Relaxed structures from a DFT study of randomly placed Ru vacancies in Ru2Al3 (I4/mmm); 3.0 per 100 lattice sites, or 8% of the Ru sites

They can include metastable forms, forms that only their symmetry keeps from distorting, and reference structures, such as a clean host or a free molecule. Many lattices were held, and may come from another functional. Learned potentials proposed many of the starting structures, and made any amorphous part.

A periodic cell (120 Al and 74 Ru atoms), relaxed in PBEsol with the lattice free:
194
Lattice="12.2542 -6.1255 0.0021 -6.1303 -12.2573 0.0015 -0.0014 0.0024 -14.3013" pbc="T T T"
Al -6.103 -12.26 -14.273
Al 9.158 -9.178 -14.271
Al 6.131 -6.123 -14.293
Al 9.171 -6.128 -14.293
Al 0.002 -3.047 -14.261
Ru 4.606 -16.854 -12.798
Ru 1.507 -13.803 -12.809
Ru 7.651 -13.792 -12.817
Ru -1.506 -13.75 -12.838
Ru 7.649 -10.756 -12.766
Ru -4.589 -10.696 -12.763
Ru -1.531 -10.701 -12.825
Ru 4.59 -10.737 -12.825
Ru 4.573 -7.667 -12.784
Ru 10.728 -7.658 -12.753
Ru 1.552 -7.64 -12.809
Ru 7.629 -7.633 -12.762
Ru -1.546 -4.6 -12.774
Ru 1.498 -4.625 -12.806
Ru 7.663 -4.565 -12.776
Ru 1.579 -1.569 -12.755
Al 3.226 -3.215 -11.755
Al 3.144 -15.244 -11.579
Al 6.052 -15.246 -11.577
Al 3.053 -12.264 -11.63
Al 6.047 -12.329 -11.579
Al 0.053 -12.186 -11.575
Al 2.993 -9.274 -11.581
Al 0.008 -9.179 -11.639
Al -2.99 -9.114 -11.574
Al -3.007 -6.215 -11.572
Al -0.062 -6.191 -11.563
Al 6.055 -3.099 -11.558
Al -3.04 -12.249 -11.499
Al 6.115 -9.206 -11.512
Al 9.168 -9.186 -11.507
Al 3.108 -6.068 -11.546
Al 9.188 -6.106 -11.512
Al 6.032 -6.032 -11.549
Al 0.01 -3.076 -11.492
Al 0.038 -0.02 -11.498
Al -4.595 -10.678 -9.955
Al 4.566 -7.665 -9.953
Al 4.613 -16.834 -9.922
Al -1.545 -13.829 -9.906
Al 1.542 -13.777 -9.94
Al 7.648 -13.792 -9.917
Al 4.563 -10.757 -9.924
Al 7.654 -10.764 -9.949
Al -1.495 -10.674 -9.93
Al 1.515 -7.675 -9.938
Al 7.622 -7.628 -9.941
Al 10.704 -7.648 -9.935
Al -1.56 -4.632 -9.935
Al 1.581 -4.584 -9.907
Al 7.651 -4.549 -9.95
Al 1.646 -1.625 -9.903
Al 4.584 -13.773 -9.797
Al 1.523 -10.724 -9.799
Al -1.509 -7.668 -9.797
Al 4.441 -4.432 -9.691
Ru -3.042 -12.241 -8.702
Ru 6.11 -9.193 -8.69
Ru 9.18 -9.19 -8.672
Ru 6.082 -6.081 -8.685
Ru 9.177 -6.107 -8.69
Ru -0.005 -3.073 -8.683
Ru 0.033 -0.032 -8.688
Ru 0.018 -15.294 -8.607
Ru 3.062 -15.317 -8.63
Ru 6.136 -15.324 -8.617
Ru -0.011 -12.264 -8.64
Ru 3.057 -12.258 -8.587
Ru 6.125 -12.251 -8.628
Ru 9.174 -12.259 -8.632
Ru -3.065 -9.189 -8.628
Ru 0.003 -9.185 -8.572
Ru 3.061 -9.198 -8.635
Ru 3.047 -6.155 -8.633
Ru 0.016 -6.103 -8.626
Al 4.584 -16.863 -7.158
Al -1.535 -13.772 -7.156
Al -4.585 -10.739 -7.159
Al 7.643 -10.722 -7.157
Al 7.639 -7.635 -7.18
Al 10.71 -7.635 -7.186
Al -1.541 -4.607 -7.164
Al 1.542 -4.58 -7.164
Al 1.547 -1.534 -7.184
Al 1.535 -13.771 -7.123
Al 4.599 -13.785 -7.108
Al 7.66 -13.778 -7.123
Al -1.54 -10.738 -7.131
Al 1.531 -10.729 -7.104
Al 4.599 -10.718 -7.136
Al -1.553 -7.653 -7.114
Al 1.535 -7.662 -7.126
Al 4.604 -7.651 -7.15
Al 4.613 -4.622 -7.093
Al 7.667 -4.618 -7.144
Ru 9.191 -9.187 -5.683
Ru 12.246 -6.121 -5.669
Ru 3.064 -15.323 -5.625
Ru 6.13 -15.318 -5.624
Ru -3.083 -12.299 -5.649
Ru 0 -12.257 -5.616
Ru 3.07 -12.252 -5.6
Ru 6.128 -12.246 -5.612
Ru -3.069 -9.2 -5.621
Ru -0.013 -9.201 -5.607
Ru 3.06 -9.18 -5.624
Ru 6.114 -9.178 -5.647
Ru -3.052 -6.102 -5.614
Ru -0.008 -6.134 -5.636
Ru 3.037 -6.091 -5.621
Ru 6.135 -6.136 -5.629
Ru 9.209 -6.149 -5.639
Ru 3.079 -3.063 -5.648
Ru 6.131 -3.065 -5.633
Al 10.796 -7.737 -4.465
Al -1.46 -4.511 -4.453
Al 1.438 -4.509 -4.451
Al 1.432 -1.604 -4.461
Al 4.593 -16.855 -4.377
Al -1.524 -13.792 -4.372
Al 1.538 -13.786 -4.367
Al 4.604 -13.799 -4.367
Al 7.664 -13.779 -4.367
Al -4.602 -10.755 -4.382
Al -1.552 -10.744 -4.373
Al 1.535 -10.717 -4.361
Al 4.597 -10.71 -4.369
Al 7.657 -10.685 -4.376
Al -1.544 -7.654 -4.364
Al 1.516 -7.662 -4.365
Al 7.676 -7.678 -4.38
Al 4.585 -7.636 -4.381
Al 4.612 -4.602 -4.357
Al 7.667 -4.61 -4.379
Al 0.023 -15.309 -2.778
Al 3.052 -15.336 -2.765
Al 6.144 -15.336 -2.777
Al -3.08 -12.289 -2.789
Al -0.011 -12.264 -2.774
Al 3.077 -12.257 -2.771
Al 6.137 -12.237 -2.775
Al 9.192 -12.21 -2.79
Al -3.081 -9.212 -2.778
Al -0.021 -9.194 -2.777
Al 3.08 -9.166 -2.767
Al 6.104 -9.173 -2.764
Al 9.237 -9.185 -2.762
Al 12.231 -6.153 -2.772
Al -0.001 -6.092 -2.78
Al 3.017 -6.117 -2.794
Al 6.148 -6.147 -2.772
Al 9.216 -6.144 -2.777
Al 3.018 -3.052 -2.797
Al -0.017 -3.064 -2.642
Ru 4.594 -16.847 -1.493
Ru -1.541 -13.807 -1.52
Ru 1.547 -13.777 -1.49
Ru 4.61 -13.795 -1.503
Ru 7.66 -13.784 -1.492
Ru -4.599 -10.752 -1.524
Ru -1.532 -10.722 -1.486
Ru 1.532 -10.718 -1.524
Ru 4.583 -10.725 -1.477
Ru 7.66 -10.699 -1.52
Ru -1.553 -7.65 -1.519
Ru 1.507 -7.664 -1.499
Ru 7.672 -7.664 -1.51
Ru 4.589 -7.631 -1.487
Ru 1.539 -4.595 -1.473
Ru 4.589 -4.592 -1.548
Ru 7.648 -4.602 -1.499
Ru 1.524 -1.528 -1.478
Ru 10.718 -7.652 -1.44
Ru -1.538 -4.609 -1.445
Al 3.059 -3.055 -0.051
Al 6.149 -15.362 -0.023
Al 3.06 -15.334 -0.013
Al -3.096 -12.257 -0.006
Al 3.052 -12.265 -0.003
Al 0.012 -12.248 -0.032
Al 6.155 -12.233 -0.031
Al 9.161 -12.227 -0.015
Al -3.094 -9.215 -0.032
Al 0.003 -9.177 -0.011
Al 3.051 -9.182 -0.02
Al 6.156 -9.174 -0.002
Al -0.012 -6.139 -0.008
Al 3.075 -6.11 -0.014
Al 6.114 -3.081 -0.024

A periodic cell (120 Al and 74 Ru atoms), relaxed in PBEsol with the lattice free:
194
Lattice="-12.2409 0.0041 -0.0002 0.0003 -0.0027 14.3463 -0.0051 15.3068 -0.0029" pbc="T T T"
Al -12.224 0.011 0.026
Al -9.183 0.009 0.003
Al -6.12 0.004 0.023
Al -6.098 3.061 0.004
Al -6.085 9.213 0.001
Al -3.064 9.207 0.003
Al -0.007 9.206 0.002
Al -6.099 12.248 0.013
Al -3.085 12.221 0.037
Al -9.209 12.258 0.015
Al -3.078 0.011 0.062
Al -12.224 12.227 0.059
Ru -10.682 4.603 1.401
Ru -1.552 4.59 1.388
Ru -10.713 7.64 1.448
Ru -10.718 1.549 1.493
Ru -7.659 1.546 1.519
Ru -1.523 1.549 1.503
Ru -7.664 4.6 1.468
Ru -4.592 4.606 1.538
Ru -4.588 7.645 1.488
Ru -1.523 7.638 1.47
Ru -7.658 10.704 1.477
Ru -4.599 10.699 1.544
Ru -1.531 10.702 1.547
Ru -10.716 13.787 1.548
Ru -7.659 13.786 1.515
Ru -4.587 1.549 1.554
Ru -10.702 10.692 1.554
Ru -4.593 13.781 1.55
Ru -1.53 13.78 1.562
Al -12.238 3.145 2.649
Al -12.241 6.063 2.641
Al -9.156 6.173 2.712
Al -6.214 6.205 2.688
Al -9.106 9.063 2.707
Al -6.2 9.1 2.709
Al -9.195 0.038 2.8
Al -6.126 0.009 2.795
Al -3.04 0.037 2.819
Al -0.001 0.032 2.804
Al -9.216 3.096 2.791
Al -6.145 3.09 2.783
Al -3.013 3.095 2.805
Al -3.015 6.111 2.787
Al -12.242 9.14 2.794
Al -3.05 9.133 2.8
Al -12.234 12.236 2.805
Al -9.167 12.242 2.794
Al -6.145 12.234 2.791
Al -3.068 12.241 2.806
Al -7.655 1.554 4.393
Al -4.603 1.575 4.383
Al -10.804 4.624 4.448
Al -7.663 4.64 4.379
Al -4.609 4.622 4.366
Al -10.751 7.586 4.432
Al -4.622 7.626 4.375
Al -10.675 10.666 4.356
Al -7.661 10.666 4.379
Al -4.609 10.683 4.368
Al -1.544 10.693 4.382
Al -10.709 13.795 4.385
Al -7.658 13.792 4.398
Al -4.605 13.77 4.389
Al -1.528 13.781 4.39
Al -10.791 1.613 4.457
Al -1.435 1.623 4.456
Al -1.407 4.594 4.486
Al -7.658 7.628 4.504
Al -1.451 7.571 4.46
Ru -3.055 0.037 5.635
Ru -3.057 9.147 5.639
Ru -12.234 12.231 5.641
Ru -9.191 12.235 5.649
Ru -9.194 0.035 5.655
Ru -6.111 0.017 5.671
Ru -9.209 3.101 5.654
Ru -6.136 3.088 5.655
Ru -3.036 3.085 5.665
Ru -9.224 6.097 5.703
Ru -6.12 6.115 5.707
Ru -3.039 6.099 5.665
Ru -12.235 9.185 5.672
Ru -9.196 9.155 5.683
Ru -6.119 9.176 5.69
Ru -6.134 12.232 5.651
Ru -3.056 12.247 5.666
Ru -0.012 15.301 5.706
Al -1.553 10.686 7.146
Al -10.673 13.762 7.148
Al -4.6 13.779 7.142
Al -1.563 13.77 7.15
Al -7.667 1.542 7.173
Al -10.683 1.56 7.178
Al -4.602 1.556 7.157
Al -1.545 1.559 7.163
Al -10.675 4.567 7.239
Al -7.654 4.571 7.194
Al -4.588 4.582 7.183
Al -1.59 4.602 7.238
Al -10.717 7.651 7.18
Al -7.665 7.663 7.178
Al -4.565 7.664 7.176
Al -1.549 7.653 7.182
Al -10.691 10.713 7.161
Al -7.657 10.723 7.165
Al -4.585 10.705 7.153
Al -7.666 13.775 7.153
Ru -0.001 0.013 8.615
Ru -6.114 6.123 8.645
Ru -6.115 9.203 8.644
Ru -6.11 3.044 8.699
Ru -9.178 3.052 8.707
Ru -3.065 3.053 8.689
Ru -0.021 3.057 8.699
Ru -12.238 6.104 8.684
Ru -9.186 6.127 8.662
Ru -3.07 6.145 8.699
Ru -12.238 9.168 8.659
Ru -9.195 9.214 8.668
Ru -3.053 9.209 8.705
Ru -9.184 12.243 8.684
Ru -3.058 12.243 8.651
Ru -6.102 12.259 8.683
Ru -9.203 15.283 8.688
Ru -6.128 15.295 8.655
Al -7.644 7.67 9.841
Al -1.533 13.783 9.821
Al -4.526 1.437 9.888
Al -1.624 1.414 9.877
Al -10.763 10.759 9.92
Al -1.45 10.798 9.88
Al -10.809 13.706 9.877
Al -7.647 13.772 9.948
Al -4.509 13.847 9.872
Al -10.716 1.507 9.964
Al -7.644 1.5 9.956
Al -10.672 4.607 9.996
Al -7.638 4.618 9.967
Al -4.614 4.613 9.981
Al -1.564 4.594 9.978
Al -10.677 7.669 9.969
Al -4.63 7.675 9.969
Al -1.533 7.667 9.955
Al -7.637 10.708 9.965
Al -4.612 10.71 9.982
Al -9.154 3.047 11.545
Al -6.109 3.035 11.546
Al -3.076 3.013 11.54
Al -0.032 3.024 11.52
Al -12.239 6.141 11.542
Al -3.082 6.15 11.549
Al -3.045 9.211 11.544
Al -9.203 15.268 11.545
Al -9.085 6.216 11.623
Al -6.202 6.21 11.642
Al -6.214 9.112 11.649
Al -9.124 9.152 11.612
Al -0.003 9.21 11.556
Al -9.204 12.247 11.555
Al -6.106 12.271 11.553
Al -3.03 12.279 11.559
Al -6.092 15.29 11.565
Al -0.048 15.265 11.564
Al -0.029 12.269 11.694
Al -3.048 15.273 11.695
Ru -10.722 1.515 12.793
Ru -7.644 1.511 12.827
Ru -10.702 4.596 12.757
Ru -4.6 4.593 12.803
Ru -1.539 4.583 12.769
Ru -10.708 7.665 12.835
Ru -1.529 7.666 12.815
Ru -10.708 10.713 12.85
Ru -4.594 10.72 12.805
Ru -7.652 13.774 12.834
Ru -4.595 1.524 12.873
Ru -1.529 1.523 12.871
Ru -7.647 4.588 12.86
Ru -4.594 7.666 12.859
Ru -7.653 10.73 12.866
Ru -1.538 10.721 12.876
Ru -10.72 13.781 12.875
Ru -4.591 13.765 12.886
Ru -1.536 13.771 12.96
Al -9.194 3.03 14.312
Al -12.223 3.07 14.28
Al -3.094 3.066 14.334
Al -9.189 6.12 14.31
Al -6.083 6.098 14.34
Al -3.076 6.112 14.316
Al -0.007 6.104 14.273
Al -9.206 9.206 14.337

A periodic cell (120 Al and 74 Ru atoms), relaxed in PBEsol with the lattice free:
194
Lattice="12.2528 -6.125 -0.0052 -6.1306 -12.2582 -0.0075 0.0005 -3.0735 -14.315" pbc="T T T"
Al -3.079 -15.306 -14.315
Al 6.132 -15.299 -14.319
Al -3.084 -12.293 -14.3
Al 0.013 -12.281 -14.316
Al 3.068 -9.19 -14.298
Al 3.057 -6.153 -14.275
Al 0.033 -6.124 -14.305
Al 9.147 -15.314 -14.245
Al 0.03 -9.193 -14.24
Ru 4.59 -19.939 -12.879
Ru 1.529 -16.856 -12.867
Ru 4.596 -16.853 -12.886
Ru 7.674 -7.686 -12.85
Ru -1.522 -16.855 -12.798
Ru 7.653 -16.87 -12.8
Ru -4.63 -13.821 -12.786
Ru -1.532 -13.788 -12.815
Ru 1.541 -13.806 -12.803
Ru 4.595 -13.798 -12.808
Ru 7.661 -13.77 -12.775
Ru -1.538 -10.745 -12.783
Ru 1.525 -10.733 -12.809
Ru 4.593 -10.723 -12.817
Ru 7.658 -10.721 -12.817
Ru -1.538 -7.674 -12.793
Ru 4.6 -7.657 -12.786
Ru 1.519 -7.64 -12.759
Ru 1.524 -4.592 -12.793
Al 3.065 -18.389 -11.696
Al 6.068 -18.391 -11.553
Al 3.072 -15.364 -11.559
Al 3.074 -12.26 -11.556
Al 9.265 -12.168 -11.62
Al 9.253 -9.241 -11.611
Al -0.086 -6.048 -11.602
Al -0.104 -3.133 -11.594
Al 6.097 -15.353 -11.533
Al -3.056 -15.326 -11.542
Al 0.023 -15.346 -11.535
Al -3.088 -12.297 -11.539
Al 0.022 -12.279 -11.545
Al 6.116 -12.244 -11.545
Al -3.085 -9.203 -11.515
Al 0.008 -9.202 -11.51
Al 3.068 -9.197 -11.54
Al 6.146 -9.174 -11.526
Al 3.067 -6.11 -11.526
Al 6.174 -6.141 -11.543
Al 7.637 -16.888 -9.957
Al -4.648 -13.817 -9.959
Al 7.655 -13.775 -9.967
Al -1.544 -7.647 -9.967
Al 1.527 -7.637 -9.959
Al 1.599 -16.928 -9.878
Al 4.5 -16.943 -9.867
Al -1.513 -13.791 -9.945
Al 1.552 -13.806 -9.939
Al 4.589 -13.792 -9.941
Al -1.542 -10.754 -9.948
Al 1.555 -10.74 -9.945
Al 4.606 -10.721 -9.932
Al 7.691 -10.72 -9.942
Al 4.589 -7.645 -9.939
Al 7.757 -7.615 -9.883
Al 10.654 -7.648 -9.879
Al 1.49 -4.591 -9.933
Al 4.612 -4.622 -9.936
Al 10.713 -10.715 -9.801
Ru 6.105 -18.403 -8.668
Ru -3.066 -15.324 -8.693
Ru 0.006 -15.342 -8.683
Ru 6.103 -15.35 -8.703
Ru -3.072 -12.285 -8.674
Ru 0.012 -12.26 -8.686
Ru 3.074 -12.256 -8.664
Ru 6.149 -12.256 -8.675
Ru -3.081 -9.21 -8.709
Ru 0.006 -9.201 -8.719
Ru 3.067 -9.19 -8.683
Ru 6.151 -9.176 -8.691
Ru 6.138 -6.141 -8.655
Ru 3.064 -15.331 -8.648
Ru 9.188 -12.275 -8.601
Ru 9.183 -9.201 -8.588
Ru -0.012 -6.145 -8.61
Ru 3.033 -6.114 -8.648
Ru 0 -3.067 -8.597
Al -1.53 -7.759 -7.272
Al 1.518 -16.851 -7.156
Al 7.64 -16.841 -7.177
Al -4.597 -13.802 -7.166
Al -1.52 -13.787 -7.192
Al 1.518 -13.784 -7.166
Al 4.615 -13.796 -7.164
Al 7.622 -13.814 -7.19
Al -1.521 -10.734 -7.193
Al 1.52 -10.719 -7.163
Al 4.601 -10.707 -7.166
Al 1.533 -7.692 -7.18
Al 4.613 -7.7 -7.163
Al 4.606 -4.586 -7.177
Al 4.631 -16.842 -7.138
Al 7.62 -10.728 -7.15
Al 7.627 -7.675 -7.128
Al 10.732 -7.654 -7.135
Al -1.529 -4.594 -7.132
Al 1.539 -4.591 -7.143
Ru -0.017 -15.316 -5.669
Ru 3.073 -15.336 -5.665
Ru -3.071 -12.254 -5.677
Ru 3.044 -12.255 -5.662
Ru -3.038 -9.152 -5.698
Ru -0.031 -9.159 -5.679
Ru 3.06 -6.14 -5.679
Ru 6.122 -6.115 -5.65
Ru 6.144 -18.408 -5.644
Ru 6.161 -15.303 -5.636
Ru -0.036 -12.27 -5.648
Ru 6.132 -12.261 -5.645
Ru 3.039 -9.185 -5.644
Ru 6.14 -9.219 -5.626
Ru 9.207 -9.207 -5.635
Ru 9.195 -6.131 -5.639
Ru -0.02 -3.112 -5.618
Al -1.536 -7.475 -4.626
Al -4.519 -13.884 -4.455
Al -1.627 -13.866 -4.467
Al 1.54 -4.626 -4.451
Al 4.511 -4.527 -4.451
Al 1.509 -16.831 -4.387
Al 4.624 -16.849 -4.385
Al 1.526 -13.794 -4.392
Al 4.582 -13.783 -4.394
Al 7.751 -13.719 -4.441
Al 7.737 -10.81 -4.408
Al -4.546 -10.697 -4.377
Al -1.548 -10.699 -4.384
Al 1.488 -10.711 -4.38
Al 4.577 -10.732 -4.385
Al 4.6 -7.668 -4.384
Al 7.647 -7.667 -4.369
Al 10.735 -7.669 -4.359
Al 1.458 -7.6 -4.431
Al -1.539 -4.675 -4.379
Al 6.179 -18.39 -2.821
Al -0.055 -15.308 -2.796
Al 3.068 -15.324 -2.804
Al 6.151 -15.292 -2.812
Al -3.058 -12.293 -2.788
Al -0.046 -12.281 -2.806
Al 6.14 -12.269 -2.8
Al 3.045 -12.247 -2.791
Al 3.042 -9.175 -2.802
Al 6.144 -9.224 -2.796
Al 9.195 -9.225 -2.793
Al -0.078 -9.097 -2.758
Al 3.053 -6.121 -2.791
Al 6.096 -6.11 -2.805
Al 9.182 -6.111 -2.793
Al 0.029 -3.112 -2.791
Al -2.981 -9.088 -2.749
Al 9.351 -12.354 -2.568
Al -0.134 -6.201 -2.572
Al 3.043 -3.08 -2.646
Ru 4.608 -16.866 -1.55
Ru 1.513 -13.787 -1.552
Ru -4.561 -10.701 -1.557
Ru 1.497 -10.699 -1.556
Ru 10.732 -7.657 -1.555
Ru 7.642 -4.59 -1.559
Ru -1.546 -13.791 -1.462
Ru 4.593 -13.787 -1.54
Ru 7.673 -13.782 -1.485
Ru 7.688 -10.76 -1.528
Ru -1.538 -10.71 -1.529
Ru 4.593 -10.726 -1.537
Ru 1.521 -7.652 -1.495
Ru 4.595 -7.662 -1.533
Ru 7.669 -7.662 -1.54
Ru 1.507 -4.635 -1.472
Ru 4.585 -4.605 -1.485
Ru 1.518 -1.536 -1.471
Ru -1.529 -4.547 -1.385
Al 3.042 -15.326 -0.074
Al 6.146 -15.336 -0.031
Al -6.104 -12.231 -0.044
Al 0.01 -12.236 -0.015
Al 3.047 -12.232 -0.038
Al 3.064 -9.208 -0.013
Al 6.128 -9.207 -0.022
Al 9.141 -9.17 -0.011
Al 6.124 -6.123 -0.018
Al 9.172 -6.12 -0.047
Al 6.132 -3.074 -0.004
